Relaxed structures from a DFT study of the gas-phase protolysis RuCp2 + CH3OH → Ru(CH3O)Cp + CpH

They can include metastable forms and fragments. Learned potentials proposed many of the starting structures.

A free molecule (6 C, 8 H, 1 O and 1 Ru atoms, singlet), relaxed in ωB97X-D3(BJ):
16
pbc="F F F"
Ru 0.628 0.096 0.092
C 0.775 -2.931 -0.537
H 0.54 -3.501 0.379
H 1.572 -3.469 -1.083
H -0.127 -2.905 -1.174
O 1.203 -1.636 -0.215
C 0.439 2.228 0.464
H 1.274 2.902 0.648
C -0.262 1.476 1.452
H -0.068 1.495 2.524
C -1.255 0.674 0.789
H -1.965 0.005 1.274
C -1.15 0.928 -0.621
H -1.766 0.488 -1.405
C -0.092 1.882 -0.814
H 0.254 2.268 -1.773

The products' complex (11 C, 14 H, 1 O and 1 Ru atoms, singlet), relaxed in ωB97X-D3(BJ):
27
pbc="F F F"
Ru -0.03 0.102 0.33
C -2.078 0.067 -0.232
H -2.769 -0.611 0.268
C -1.727 1.392 0.207
H -2.091 1.883 1.109
C -0.766 1.888 -0.707
H -0.294 2.867 -0.61
C -0.901 1.133 -2.021
H -1.67 1.563 -2.693
C -1.318 -0.195 -1.404
H -1.4 -1.131 -1.96
C -0.451 -1.166 2.063
H -1.399 -1.682 2.211
C -0.135 0.154 2.516
H -0.801 0.813 3.071
C 1.217 0.446 2.143
H 1.766 1.364 2.344
C 1.71 -0.698 1.458
H 2.682 -0.76 0.973
C 0.7 -1.703 1.403
H 0.795 -2.695 0.966
C 1.779 -0.848 -1.785
H 2.015 -1.735 -1.156
H 0.972 -1.168 -2.481
H 2.678 -0.645 -2.403
O 1.459 0.292 -1.057
H 0.056 1.072 -2.552
